Relaxed structures: I4/mmm MoSi2(110) on P-3m1 ZrTe2(0001)

3 cells of MoSi2(110) on 4 of ZrTe2(0001), with [3-3-1] along [11-20]; the film is strained by +2.0% and +1.8% in the plane and −0.5% along its normal. The learned potential PET-MAD placed the film on the substrate, for up to three pairs of terminations. DFT then relaxed up to 6 Å on each side of the interface, with the rest of the substrate held and the rest of the film rigid, and the same atoms of each slab alone.

The interface (18 Mo, 36 Si, 16 Te and 8 Zr atoms), relaxed in r2SCAN+rVV10:
78
Lattice="7.977 0 0 -3.9885 6.9083 0 0 0 38.4" pbc="T T F"
Te 1.988 1.147 7.106
Te 5.976 1.147 7.106
Te -0.006 4.601 7.106
Te 3.982 4.601 7.106
Zr 1.981 3.439 8.874
Zr 5.97 3.439 8.874
Zr -0.013 6.893 8.874
Zr 3.975 6.893 8.874
Te -0.012 2.299 10.637
Te 3.977 2.299 10.637
Te -2.006 5.753 10.637
Te 1.982 5.753 10.637
Te 5.976 1.098 13.823
Te 1.996 1.168 13.833
Te -0.068 4.596 13.844
Te 3.974 4.574 13.796
Zr 1.931 3.523 15.55
Zr 3.947 0.009 15.575
Zr 5.869 3.38 15.575
Zr 4.01 6.861 15.555
Te -0.044 2.279 17.231
Te 3.78 2.299 17.43
Te -1.923 5.63 17.419
Te 2.013 5.912 17.422
Si 0.033 2.399 19.992
Si 1.273 4.532 20.114
Si 1.236 0.038 20.202
Si 4.003 0.034 20.228
Mo 2.719 2.311 20.203
Si 5.354 2.252 20.194
Mo -1.375 4.688 20.193
Si 3.985 4.654 20.22
Mo 2.602 6.851 20.191
Si 7.292 1.148 22.358
Si 2 1.186 22.377
Mo 4.654 1.163 22.419
Si 3.304 3.439 22.373
Si -1.994 3.496 22.367
Mo 0.646 3.456 22.39
Si -0.699 5.749 22.374
Si 1.981 5.772 22.359
Mo 4.631 5.78 22.419
Si 1.308 0.002 24.639
Si 3.986 0.023 24.636
Mo 6.633 0.01 24.639
Si -0.008 2.325 24.628
Mo 2.645 2.315 24.641
Si 5.301 2.303 24.638
Mo -1.343 4.616 24.64
Si 1.306 4.598 24.621
Si 3.979 4.633 24.636
Si 7.291 1.141 26.879
Si 1.987 1.187 26.881
Mo 4.638 1.16 26.88
Si 3.302 3.443 26.879
Si -2.002 3.489 26.881
Mo 0.65 3.463 26.88
Si -0.686 5.746 26.879
Si 1.987 5.792 26.881
Mo 4.638 5.766 26.88
Si 3.986 0.028 29.13
Mo 6.635 0.009 29.087
Si -0.003 2.331 29.13
Mo 2.646 2.312 29.087
Si 5.296 2.298 29.129
Mo -1.342 4.615 29.087
Si 1.307 4.601 29.129
Si 3.986 4.634 29.13
Si -2.681 6.904 29.129
Si 7.292 1.142 31.337
Si 1.997 1.18 31.339
Mo 4.646 1.162 31.252
Si 3.303 3.445 31.337
Si -1.991 3.482 31.339
Mo 0.657 3.464 31.252
Si -0.685 5.748 31.337
Si 1.997 5.785 31.339
Mo 4.646 5.767 31.252

The strained slab of I4/mmm MoSi2(110) alone (18 Mo and 36 Si atoms), relaxed in r2SCAN+rVV10:
54
Lattice="7.977 0 0 -3.9885 6.9083 0 0 0 25.6" pbc="T T F"
Si 3.997 0.062 7.194
Si 5.264 2.257 7.194
Si 0.008 2.365 7.194
Si 1.276 4.56 7.194
Si 3.997 4.667 7.194
Si -2.713 6.863 7.194
Mo 6.625 0.008 7.266
Mo 2.636 2.311 7.266
Mo -1.353 4.613 7.266
Si 7.277 1.138 9.403
Si 1.984 1.181 9.403
Mo 4.63 1.159 9.443
Si 3.288 3.441 9.403
Si -2.005 3.484 9.403
Mo 0.642 3.462 9.443
Si -0.7 5.744 9.403
Si 1.984 5.786 9.403
Mo 4.63 5.765 9.443
Si 3.972 0.02 11.672
Mo 6.624 0.008 11.67
Si -0.017 2.323 11.672
Mo 2.636 2.311 11.67
Si 5.289 2.299 11.673
Mo -1.353 4.614 11.67
Si 1.3 4.602 11.673
Si 3.972 4.625 11.672
Si -2.688 6.905 11.673
Si 7.282 1.138 13.913
Si 1.978 1.184 13.914
Mo 4.629 1.158 13.913
Si 3.293 3.441 13.913
Si -2.011 3.487 13.914
Mo 0.641 3.461 13.913
Si -0.695 5.744 13.913
Si 1.978 5.79 13.914
Mo 4.629 5.763 13.913
Mo 6.626 0.007 16.121
Mo 2.637 2.31 16.121
Mo -1.351 4.612 16.121
Si 3.977 0.026 16.164
Si -0.012 2.329 16.164
Si 5.287 2.296 16.162
Si 1.299 4.598 16.162
Si 3.977 4.631 16.164
Si -2.69 6.901 16.162
Mo 4.637 1.159 18.285
Mo 0.648 3.462 18.285
Mo 4.637 5.765 18.285
Si 7.283 1.14 18.37
Si 1.989 1.177 18.372
Si 3.295 3.442 18.37
Si -2 3.48 18.372
Si -0.694 5.745 18.37
Si 1.989 5.783 18.372
